Relaxed surfaces of Fe7CoN2 (Fm-3m)

Miller indices refer to the conventional cell with roughly a = 7.6 Å. A slab's termination, or an adsorbate's site, needn't be the most stable one. Unless it was free, the lattice is the bulk crystal's, which may come from another functional.

A (100) slab (2 Co, 14 Fe and 4 N atoms, net moment 39.2 μB), relaxed in RPBE with the first 10 atoms held:
20
Lattice="5.3954 0 0 0 5.3954 0 0 0 19.8627" pbc="T T F"
N 2.698 0 5.732
N 0 2.698 5.732
Fe 1.357 1.357 6.028
Fe 4.038 1.357 6.028
Fe 1.357 4.038 6.028
Fe 4.038 4.038 6.028
Fe 0 0 7.728
Fe 2.698 0 7.728
Fe 0 2.698 7.728
Co 2.698 2.698 7.728
N 2.698 0 9.608
Fe 1.356 1.356 9.604
Fe 4.039 1.356 9.604
N 0 2.698 9.608
Fe 1.356 4.039 9.604
Fe 4.039 4.039 9.604
Co 0 0 11.287
Fe 2.698 2.698 11.327
Fe 2.698 0 11.578
Fe 0 2.698 11.578

A (100) slab with H added as an adsorbate (2 Co, 14 Fe, 1 H and 4 N atoms, net moment 38.8 μB), relaxed in RPBE with the first 10 atoms held:
21
Lattice="5.3954 0 0 0 5.3954 0 0 0 19.8627" pbc="T T F"
N 2.698 0 5.732
N 0 2.698 5.732
Fe 1.357 1.357 6.028
Fe 4.038 1.357 6.028
Fe 1.357 4.038 6.028
Fe 4.038 4.038 6.028
Fe 0 0 7.728
Fe 2.698 0 7.728
Fe 0 2.698 7.728
Co 2.698 2.698 7.728
Fe 1.37 1.347 9.539
Fe 1.37 4.049 9.539
N 2.722 0 9.614
N 0.02 2.698 9.644
Fe 4.05 1.37 9.655
Fe 4.05 4.026 9.655
Co 5.249 0 11.276
Fe 2.355 0 11.507
Fe 0.438 2.698 11.512
Fe 2.895 2.698 11.466
H 1.632 2.698 12.706

A (100) slab with H added as an adsorbate (2 Co, 14 Fe, 1 H and 4 N atoms, net moment 38.9 μB), relaxed in RPBE with the first 10 atoms held:
21
Lattice="5.3954 0 0 0 5.3954 0 0 0 19.8627" pbc="T T F"
N 2.698 0 5.732
N 0 2.698 5.732
Fe 1.357 1.357 6.028
Fe 4.038 1.357 6.028
Fe 1.357 4.038 6.028
Fe 4.038 4.038 6.028
Fe 0 0 7.728
Fe 2.698 0 7.728
Fe 0 2.698 7.728
Co 2.698 2.698 7.728
Fe 1.359 1.359 9.536
Fe 1.359 4.036 9.536
N 2.7 0 9.645
N 5.39 2.698 9.614
Fe 4.044 1.348 9.654
Fe 4.044 4.048 9.654
Co 5.3 0 11.302
Fe 2.84 2.698 11.361
Fe 2.28 0 11.526
Fe 0.325 2.698 11.504
H 0.992 0 12.649

A (100) slab with H added as an adsorbate (2 Co, 14 Fe, 1 H and 4 N atoms, net moment 38.7 μB), relaxed in RPBE with the first 10 atoms held:
21
Lattice="5.3954 0 0 0 5.3954 0 0 0 19.8627" pbc="T T F"
N 2.698 0 5.732
N 0 2.698 5.732
Fe 1.357 1.357 6.028
Fe 4.038 1.357 6.028
Fe 1.357 4.038 6.028
Fe 4.038 4.038 6.028
Fe 0 0 7.728
Fe 2.698 0 7.728
Fe 0 2.698 7.728
Co 2.698 2.698 7.728
Fe 4.028 4.028 9.398
Fe 1.358 1.358 9.625
N 5.387 2.686 9.643
N 2.686 5.387 9.643
Fe 4.03 1.338 9.65
Fe 1.338 4.03 9.65
Co 0.087 0.087 11.26
Fe 2.578 2.578 11.429
Fe 5.03 3.001 11.492
Fe 3.001 5.03 11.492
H 3.663 3.663 12.498

A (100) slab (2 Co, 14 Fe and 4 N atoms, net moment 38.9 μB), relaxed in RPBE with the first 10 atoms held:
20
Lattice="5.3954 0 0 0 5.3954 0 0 0 19.8627" pbc="T T F"
N 2.698 0 5.732
N 0 2.698 5.732
Fe 1.357 1.357 6.028
Fe 4.038 1.357 6.028
Fe 1.357 4.038 6.028
Fe 4.038 4.038 6.028
Fe 0 0 7.728
Fe 2.698 0 7.728
Fe 0 2.698 7.728
Co 2.698 2.698 7.728
Fe 4.029 4.029 9.472
Fe 4.037 1.345 9.647
Fe 1.36 1.36 9.596
N 5.394 2.688 9.62
Fe 1.345 4.037 9.647
N 2.688 5.394 9.62
Co 0.071 0.071 11.279
Fe 2.606 2.606 11.385
Fe 5.099 3.007 11.514
Fe 3.007 5.099 11.514

A (100) slab (3 Co, 21 Fe and 6 N atoms, net moment 65.4 μB), relaxed in r2SCAN with the first 16 atoms held:
30
Lattice="5.3495 0 0 0 5.3495 0 0 0 23.5966" pbc="T T F"
N 2.675 0 5.715
N 0 2.675 5.715
Fe 1.343 1.343 6.022
Fe 4.007 1.343 6.022
Fe 1.343 4.007 6.022
Fe 4.007 4.007 6.022
Fe 2.675 0 7.719
Fe 0 2.675 7.719
Co 2.675 2.675 7.733
Fe 0 0 7.783
N 2.675 0 9.603
Fe 1.337 1.337 9.603
Fe 4.012 1.337 9.603
N 0 2.675 9.603
Fe 1.337 4.012 9.603
Fe 4.012 4.012 9.603
Co 0 0 11.444
Fe 2.675 0 11.488
Fe 0 2.675 11.488
Fe 2.675 2.675 11.464
N 2.675 0 13.381
Fe 1.333 1.333 13.368
Fe 4.016 1.333 13.368
N 0 2.675 13.381
Fe 1.333 4.016 13.368
Fe 4.016 4.016 13.368
Fe 0 0 15.035
Co 2.675 2.675 15.089
Fe 2.675 0 15.38
Fe 0 2.675 15.38

A (100) slab with N added as an adsorbate (6 Co, 42 Fe and 13 N atoms, net moment 129.4 μB), relaxed in r2SCAN with the first 32 atoms held:
61
Lattice="5.3495 5.3495 0 -5.3495 5.3495 0 0 0 23.5966" pbc="T T F"
N 0 2.675 5.715
N -2.675 5.349 5.715
N 2.675 5.349 5.715
N 0 8.024 5.715
Fe -1.343 1.343 6.022
Fe 1.343 1.343 6.022
Fe -4.007 4.007 6.022
Fe -1.343 4.007 6.022
Fe 1.343 4.007 6.022
Fe 4.007 4.007 6.022
Fe -1.343 6.692 6.022
Fe 1.343 6.692 6.022
Co -2.675 2.675 7.733
Fe 0 2.675 7.719
Co 2.675 2.675 7.733
Fe -2.675 5.349 7.719
Fe 2.675 5.349 7.719
Fe 0 8.024 7.719
Fe 0 0 7.783
Fe 0 5.349 7.783
Fe -1.337 1.337 9.603
Fe 1.337 1.337 9.603
N 0 2.675 9.603
Fe -4.012 4.012 9.603
Fe -1.337 4.012 9.603
Fe 1.337 4.012 9.603
Fe 4.012 4.012 9.603
N -2.675 5.349 9.603
N 2.675 5.349 9.603
Fe -1.337 6.687 9.603
Fe 1.337 6.687 9.603
N 0 8.024 9.603
Co 0.009 5.341 11.443
Co -0.015 0.015 11.469
Fe -2.662 2.662 11.487
Fe -0.01 2.685 11.495
Fe 2.667 2.682 11.462
Fe -2.688 5.322 11.48
Fe 2.664 5.36 11.495
Fe 0.028 8.037 11.48
Fe -4.016 6.674 13.321
Fe -1.322 6.671 13.284
Fe -1.325 9.365 13.321
N 0.004 2.675 13.359
Fe -3.982 3.982 13.416
Fe -1.329 4.011 13.401
N -2.674 5.339 13.365
N 2.675 5.345 13.359
Fe 1.338 6.679 13.401
N 0.011 8.023 13.365
Fe -1.325 1.325 13.49
Fe 1.324 4.026 13.476
Fe -5.318 5.318 15.051
Fe -0.026 5.375 15.072
Co -2.609 7.958 15.052
Co -2.705 2.705 15.151
Fe 0.19 2.654 15.371
Fe 2.696 5.16 15.371
Fe -2.671 5.436 15.363
Fe -0.086 8.021 15.363
N -1.33 1.33 15.571

A (100) slab (6 Co, 42 Fe and 12 N atoms, net moment 131.1 μB), relaxed in r2SCAN with the first 32 atoms held:
60
Lattice="5.3495 5.3495 0 -5.3495 5.3495 0 0 0 23.5966" pbc="T T F"
N 0 2.675 5.715
N -2.675 5.349 5.715
N 2.675 5.349 5.715
N 0 8.024 5.715
Fe -1.343 1.343 6.022
Fe 1.343 1.343 6.022
Fe -4.007 4.007 6.022
Fe -1.343 4.007 6.022
Fe 1.343 4.007 6.022
Fe 4.007 4.007 6.022
Fe -1.343 6.692 6.022
Fe 1.343 6.692 6.022
Co -2.675 2.675 7.733
Fe 0 2.675 7.719
Co 2.675 2.675 7.733
Fe -2.675 5.349 7.719
Fe 2.675 5.349 7.719
Fe 0 8.024 7.719
Fe 0 0 7.783
Fe 0 5.349 7.783
Fe -1.337 1.337 9.603
Fe 1.337 1.337 9.603
N 0 2.675 9.603
Fe -4.012 4.012 9.603
Fe -1.337 4.012 9.603
Fe 1.337 4.012 9.603
Fe 4.012 4.012 9.603
N -2.675 5.349 9.603
N 2.675 5.349 9.603
Fe -1.337 6.687 9.603
Fe 1.337 6.687 9.603
N 0 8.024 9.603
Co -5.342 5.342 11.44
Fe -2.666 2.666 11.472
Fe -0.017 2.671 11.489
Fe -2.669 5.32 11.488
Co 0.009 5.34 11.45
Fe 2.679 5.366 11.489
Fe -2.669 8.018 11.465
Fe 0.029 8.019 11.488
Fe 1.341 4.009 13.338
Fe -4.005 6.655 13.311
Fe -1.306 6.655 13.316
Fe -1.305 9.355 13.311
Fe -1.323 1.323 13.411
N 0.015 2.656 13.38
Fe -3.979 3.979 13.411
Fe -1.327 3.985 13.421
N -2.657 5.328 13.38
N 2.693 5.335 13.38
Fe 1.364 6.677 13.421
N 0.022 8.006 13.38
Fe -5.324 5.324 15.019
Fe 0.019 5.331 15.018
Co -2.649 7.998 14.994
Co -2.648 2.648 15.114
Fe 0.21 2.606 15.369
Fe 2.744 5.14 15.369
Fe -2.649 5.503 15.374
Fe -0.153 7.999 15.374

A (100) slab with O added as an adsorbate (6 Co, 42 Fe, 12 N and 1 O atoms, net moment 130.6 μB), relaxed in r2SCAN with the first 32 atoms held:
61
Lattice="5.3495 5.3495 0 -5.3495 5.3495 0 0 0 23.5966" pbc="T T F"
N 0 2.675 5.715
N -2.675 5.349 5.715
N 2.675 5.349 5.715
N 0 8.024 5.715
Fe -1.343 1.343 6.022
Fe 1.343 1.343 6.022
Fe -4.007 4.007 6.022
Fe -1.343 4.007 6.022
Fe 1.343 4.007 6.022
Fe 4.007 4.007 6.022
Fe -1.343 6.692 6.022
Fe 1.343 6.692 6.022
Co -2.675 2.675 7.733
Fe 0 2.675 7.719
Co 2.675 2.675 7.733
Fe -2.675 5.349 7.719
Fe 2.675 5.349 7.719
Fe 0 8.024 7.719
Fe 0 0 7.783
Fe 0 5.349 7.783
Fe -1.337 1.337 9.603
Fe 1.337 1.337 9.603
N 0 2.675 9.603
Fe -4.012 4.012 9.603
Fe -1.337 4.012 9.603
Fe 1.337 4.012 9.603
Fe 4.012 4.012 9.603
N -2.675 5.349 9.603
N 2.675 5.349 9.603
Fe -1.337 6.687 9.603
Fe 1.337 6.687 9.603
N 0 8.024 9.603
Co -0.046 0.046 11.402
Fe -2.664 2.664 11.432
Fe -0.009 2.691 11.504
Fe 2.628 2.721 11.485
Co 0.027 5.322 11.475
Fe -2.609 5.427 11.488
Fe 2.659 5.358 11.504
Fe -0.077 7.959 11.488
Fe -4.043 4.043 13
Fe -1.352 1.352 13.311
Fe 1.33 1.385 13.406
N -0.023 2.712 13.394
Fe 3.964 4.02 13.406
N -2.723 5.361 13.387
N 2.637 5.372 13.394
Fe -1.348 6.697 13.383
N -0.011 8.072 13.387
Fe -1.364 4.049 13.451
Fe 1.277 4.073 13.496
Fe 1.301 6.714 13.451
Co -2.779 2.779 15.112
Co 2.576 2.773 15.105
Fe -5.325 5.325 15.071
Fe -0.008 5.357 15.173
Fe -0.353 2.42 15.33
Fe 2.93 5.703 15.33
Fe -2.53 5.612 15.382
Fe -0.262 7.88 15.382
O -4.056 4.056 15.781

A (100) slab (6 Co, 42 Fe and 12 N atoms, net moment 130.2 μB), relaxed in r2SCAN with the first 32 atoms held:
60
Lattice="5.3495 5.3495 0 -5.3495 5.3495 0 0 0 23.5966" pbc="T T F"
N 0 2.675 5.715
N -2.675 5.349 5.715
N 2.675 5.349 5.715
N 0 8.024 5.715
Fe -1.343 1.343 6.022
Fe 1.343 1.343 6.022
Fe -4.007 4.007 6.022
Fe -1.343 4.007 6.022
Fe 1.343 4.007 6.022
Fe 4.007 4.007 6.022
Fe -1.343 6.692 6.022
Fe 1.343 6.692 6.022
Co -2.675 2.675 7.733
Fe 0 2.675 7.719
Co 2.675 2.675 7.733
Fe -2.675 5.349 7.719
Fe 2.675 5.349 7.719
Fe 0 8.024 7.719
Fe 0 0 7.783
Fe 0 5.349 7.783
Fe -1.337 1.337 9.603
Fe 1.337 1.337 9.603
N 0 2.675 9.603
Fe -4.012 4.012 9.603
Fe -1.337 4.012 9.603
Fe 1.337 4.012 9.603
Fe 4.012 4.012 9.603
N -2.675 5.349 9.603
N 2.675 5.349 9.603
Fe -1.337 6.687 9.603
Fe 1.337 6.687 9.603
N 0 8.024 9.603
Co -5.343 5.343 11.444
Co 0.005 5.344 11.448
Fe -2.705 2.705 11.464
Fe -0.024 2.678 11.496
Fe 2.643 2.706 11.464
Fe -2.673 5.375 11.496
Fe 2.672 5.373 11.496
Fe -0.025 8.023 11.496
Fe -1.342 1.342 13.276
Fe -1.343 6.693 13.284
Fe 1.322 1.361 13.421
N -0.016 2.701 13.381
Fe -4.04 4.04 13.413
Fe -1.358 4.031 13.432
Fe 1.3 4.05 13.425
Fe 3.988 4.028 13.421
N -2.701 5.365 13.381
N 2.648 5.365 13.381
Fe 1.319 6.708 13.432
N -0.016 8.05 13.381
Co -2.788 2.788 15.111
Co 2.554 2.795 15.109
Fe -5.287 5.287 15.133
Fe 0.061 5.288 15.149
Fe -0.305 2.382 15.308
Fe -2.389 5.663 15.309
Fe 2.967 5.655 15.308
Fe -0.314 7.738 15.309

A (100) slab with N added as an adsorbate (6 Co, 42 Fe and 13 N atoms, net moment 129.1 μB), relaxed in r2SCAN with the first 32 atoms held:
61
Lattice="5.3495 5.3495 0 -5.3495 5.3495 0 0 0 23.5966" pbc="T T F"
N 0 2.675 5.715
N -2.675 5.349 5.715
N 2.675 5.349 5.715
N 0 8.024 5.715
Fe -1.343 1.343 6.022
Fe 1.343 1.343 6.022
Fe -4.007 4.007 6.022
Fe -1.343 4.007 6.022
Fe 1.343 4.007 6.022
Fe 4.007 4.007 6.022
Fe -1.343 6.692 6.022
Fe 1.343 6.692 6.022
Co -2.675 2.675 7.733
Fe 0 2.675 7.719
Co 2.675 2.675 7.733
Fe -2.675 5.349 7.719
Fe 2.675 5.349 7.719
Fe 0 8.024 7.719
Fe 0 0 7.783
Fe 0 5.349 7.783
Fe -1.337 1.337 9.603
Fe 1.337 1.337 9.603
N 0 2.675 9.603
Fe -4.012 4.012 9.603
Fe -1.337 4.012 9.603
Fe 1.337 4.012 9.603
Fe 4.012 4.012 9.603
N -2.675 5.349 9.603
N 2.675 5.349 9.603
Fe -1.337 6.687 9.603
Fe 1.337 6.687 9.603
N 0 8.024 9.603
Co -5.344 5.352 11.445
Fe -2.683 2.695 11.452
Fe -0.006 2.666 11.504
Fe 2.658 2.678 11.494
Co 0 5.333 11.457
Fe 2.685 5.326 11.49
Fe -2.671 5.396 11.485
Fe -0.038 8.026 11.481
Fe -1.328 1.334 13.296
Fe -4.026 4.029 13.293
N -2.686 5.36 13.344
Fe 1.335 6.684 13.319
N -0.007 2.688 13.374
Fe -1.336 4.034 13.439
Fe 1.333 4.018 13.436
N 2.678 5.341 13.372
Fe -1.339 6.687 13.376
N -0.008 8.032 13.368
Fe 1.317 1.333 13.5
Fe 4.001 4.004 13.451
Co 2.711 2.725 15.138
Fe 0.01 5.355 15.066
Co 2.584 8.093 15.052
Fe 0.056 10.625 15.106
Fe 2.882 5.646 15.31
Fe -0.24 2.545 15.369
Fe -2.615 5.242 15.357
Fe 0.066 7.976 15.365
N -3.992 6.698 15.583

A (100) slab with N added as an adsorbate (6 Co, 42 Fe and 13 N atoms, net moment 128.6 μB), relaxed in r2SCAN with the first 32 atoms held:
61
Lattice="5.3495 5.3495 0 -5.3495 5.3495 0 0 0 23.5966" pbc="T T F"
N 0 2.675 5.715
N -2.675 5.349 5.715
N 2.675 5.349 5.715
N 0 8.024 5.715
Fe -1.343 1.343 6.022
Fe 1.343 1.343 6.022
Fe -4.007 4.007 6.022
Fe -1.343 4.007 6.022
Fe 1.343 4.007 6.022
Fe 4.007 4.007 6.022
Fe -1.343 6.692 6.022
Fe 1.343 6.692 6.022
Co -2.675 2.675 7.733
Fe 0 2.675 7.719
Co 2.675 2.675 7.733
Fe -2.675 5.349 7.719
Fe 2.675 5.349 7.719
Fe 0 8.024 7.719
Fe 0 0 7.783
Fe 0 5.349 7.783
Fe -1.337 1.337 9.603
Fe 1.337 1.337 9.603
N 0 2.675 9.603
Fe -4.012 4.012 9.603
Fe -1.337 4.012 9.603
Fe 1.337 4.012 9.603
Fe 4.012 4.012 9.603
N -2.675 5.349 9.603
N 2.675 5.349 9.603
Fe -1.337 6.687 9.603
Fe 1.337 6.687 9.603
N 0 8.024 9.603
Fe 2.664 2.685 11.442
Co -0.018 5.368 11.437
Fe -2.694 2.694 11.488
Fe -0.031 2.722 11.476
Co -5.345 5.345 11.454
Fe -2.692 5.315 11.516
Fe 2.627 5.381 11.476
Fe 0.034 8.042 11.516
Fe -1.361 1.361 13.247
Fe -1.348 6.698 13.233
Fe 1.316 1.331 13.33
N -0.003 2.693 13.346
Fe 4.019 4.034 13.33
N 2.656 5.353 13.346
Fe 1.281 4.069 13.383
N -2.689 5.353 13.435
N -0.003 8.039 13.435
Fe -3.979 3.979 13.529
Fe -1.306 4.052 13.533
Fe 1.297 6.655 13.533
Co -2.551 2.551 15.006
Co 2.489 2.86 15
Fe -5.321 5.321 15.037
Fe 0.005 2.486 15.332
Fe 0.246 5.103 15.319
Fe 2.864 5.344 15.332
Fe -2.33 5.767 15.274
Fe -0.418 7.68 15.274
N -0.881 6.23 16.27

A (100) slab (3 Co, 21 Fe and 6 N atoms, net moment 65.4 μB), relaxed in r2SCAN with the first 10 atoms held:
30
Lattice="5.3495 0 0 0 5.3495 0 0 0 23.5966" pbc="T T F"
N 2.675 0 10.853
Fe 1.337 1.337 10.853
Fe 4.012 1.337 10.853
N 0 2.675 10.853
Fe 1.337 4.012 10.853
Fe 4.012 4.012 10.853
Co 0 0 12.744
Fe 2.675 0 12.744
Fe 0 2.675 12.744
Fe 2.675 2.675 12.744
N 2.675 0 6.965
N 0 2.675 6.965
Fe 1.343 1.343 7.272
Fe 4.007 1.343 7.272
Fe 1.343 4.007 7.272
Fe 4.007 4.007 7.272
Fe 0 0 9.033
Fe 2.675 0 8.969
Fe 0 2.675 8.969
Co 2.675 2.675 8.983
N 2.675 0 14.638
Fe 1.334 1.334 14.631
Fe 4.016 1.334 14.631
N 0 2.675 14.638
Fe 1.334 4.016 14.631
Fe 4.016 4.016 14.631
Fe 0 0 16.289
Co 2.675 2.675 16.346
Fe 2.675 0 16.64
Fe 0 2.675 16.64

A (111) slab (3 Co, 21 Fe and 6 N atoms, net moment 64.5 μB), relaxed in r2SCAN with the first 10 atoms held:
30
Lattice="5.3495 0 0 -2.6747 4.6328 0 0 0 26.1515" pbc="T T F"
Fe 1.337 0.772 11.438
Fe 4.012 0.772 11.438
Fe 0 3.089 11.438
Fe 2.675 3.089 11.438
N 2.675 1.544 12.53
Co 0 0 13.622
Fe 2.675 0 13.622
Fe -1.337 2.316 13.622
Fe 1.337 2.316 13.622
N 0 3.089 14.714
Fe 2.675 0.122 7.125
Fe 1.443 2.255 7.125
Fe 3.906 2.255 7.125
Fe 0 0 7.215
N 0 3.089 8.065
Co 2.675 1.544 9.282
Fe 0 1.562 9.257
Fe -1.322 3.852 9.257
Fe 1.322 3.852 9.257
N 0 0 10.343
Fe 0 1.536 15.814
Fe 2.675 1.544 15.834
Fe -1.345 3.865 15.814
Fe 1.345 3.865 15.814
N 0 0 16.972
Co 0 3.089 17.688
Fe 1.366 0.789 18.068
Fe 3.983 0.789 18.068
Fe 2.675 3.055 18.068
N 2.675 1.544 19.081

A (110) slab (4 Co, 28 Fe and 8 N atoms, net moment 86.4 μB), relaxed in r2SCAN with the first 20 atoms held:
40
Lattice="5.3495 0 0 0 7.5653 0 0 0 23.5015" pbc="T T F"
Fe 1.337 1.891 9.745
Fe 4.012 1.891 9.745
Fe 1.337 5.674 9.745
Fe 4.012 5.674 9.745
Fe 0 0 11.082
Fe 2.675 0 11.082
N 2.675 1.891 11.082
Co 0 3.783 11.082
Fe 2.675 3.783 11.082
N 2.675 5.674 11.082
Fe 1.337 1.891 12.419
Fe 4.012 1.891 12.419
Fe 1.337 5.674 12.419
Fe 4.012 5.674 12.419
Fe 0 0 13.757
Co 2.675 0 13.757
N 0 1.891 13.757
Fe 0 3.783 13.757
Fe 2.675 3.783 13.757
N 0 5.674 13.757
Fe 1.525 1.837 7.251
Fe 3.825 1.837 7.251
Fe 1.525 5.729 7.251
Fe 3.825 5.729 7.251
Co 2.675 0 8.411
N 0 1.896 8.352
Fe 2.675 3.783 8.43
N 0 5.67 8.352
Fe 0 0 8.514
Fe 0 3.783 8.5
Fe 1.337 1.89 15.163
Fe 4.013 1.89 15.163
Fe 1.337 5.675 15.163
Fe 4.013 5.675 15.163
Co 0 3.783 15.987
Fe 0 0 16.1
Fe 2.675 0 16.397
Fe 2.675 3.783 16.401
N 2.675 1.883 16.508
N 2.675 5.683 16.508

A (210) slab (7 Co, 49 Fe and 14 N atoms, net moment 150 μB), relaxed in r2SCAN with the first 30 atoms held:
70
Lattice="7.5653 0 0 -3.7826 8.4582 0 0 0 25.1357" pbc="T T F"
Fe 1.891 2.537 10.453
Fe 5.674 2.537 10.453
Fe 0 6.767 10.453
Co 3.783 6.767 10.453
Fe 1.891 0 11.299
Fe 5.674 0 11.299
N -1.891 4.229 11.299
Fe 0 4.229 11.299
N 1.891 4.229 11.299
Fe 3.783 4.229 11.299
Fe 0 1.692 12.145
Co 3.783 1.692 12.145
Fe -1.891 5.921 12.145
Fe 1.891 5.921 12.145
Fe 1.891 3.383 12.991
Fe 5.674 3.383 12.991
N -1.891 7.612 12.991
Fe 0 7.612 12.991
N 1.891 7.612 12.991
Fe 3.783 7.612 12.991
Fe 1.891 0.846 13.837
Fe 5.674 0.846 13.837
Co 0 5.075 13.837
Fe 3.783 5.075 13.837
Fe 0 2.537 14.682
N 1.891 2.537 14.682
Fe 3.783 2.537 14.682
N 5.674 2.537 14.682
Fe -1.891 6.767 14.682
Fe 1.891 6.767 14.682
Fe 0 0.328 7.332
Fe -1.812 4.16 7.361
Fe 1.812 4.16 7.361
Co 3.783 0.358 7.465
N -1.896 6.002 7.747
N 1.896 6.002 7.747
Fe 0 6.137 7.936
Fe 1.897 1.848 8.012
Fe 5.669 1.848 8.012
Fe 3.783 5.965 8.008
Fe -1.91 7.681 8.595
Fe 1.91 7.681 8.595
Fe 3.783 3.403 8.749
Co 0 3.374 8.755
Fe 0 0.826 9.634
N 1.889 0.828 9.64
N 5.676 0.828 9.64
Fe -1.866 5.159 9.6
Fe 1.866 5.159 9.6
Fe 3.783 0.831 9.684
Fe -1.872 4.335 15.396
Fe 1.872 4.335 15.396
Co 0 0.108 15.491
Fe 3.783 0.1 15.521
Fe 3.783 5.943 16.316
Fe 0 5.946 16.367
Fe 1.872 1.9 16.505
Fe 5.693 1.9 16.505
N -1.893 6.042 16.548
N 1.893 6.042 16.548
Co 3.783 3.388 16.902
Fe -1.921 7.923 16.922
Fe 1.921 7.923 16.922
Fe 0 3.461 16.977
Fe -1.988 4.531 17.763
Fe 1.988 4.531 17.763
Fe 0 1.225 18.038
Fe 3.783 1.238 18.009
N 1.891 0.902 18.127
N 5.675 0.902 18.127
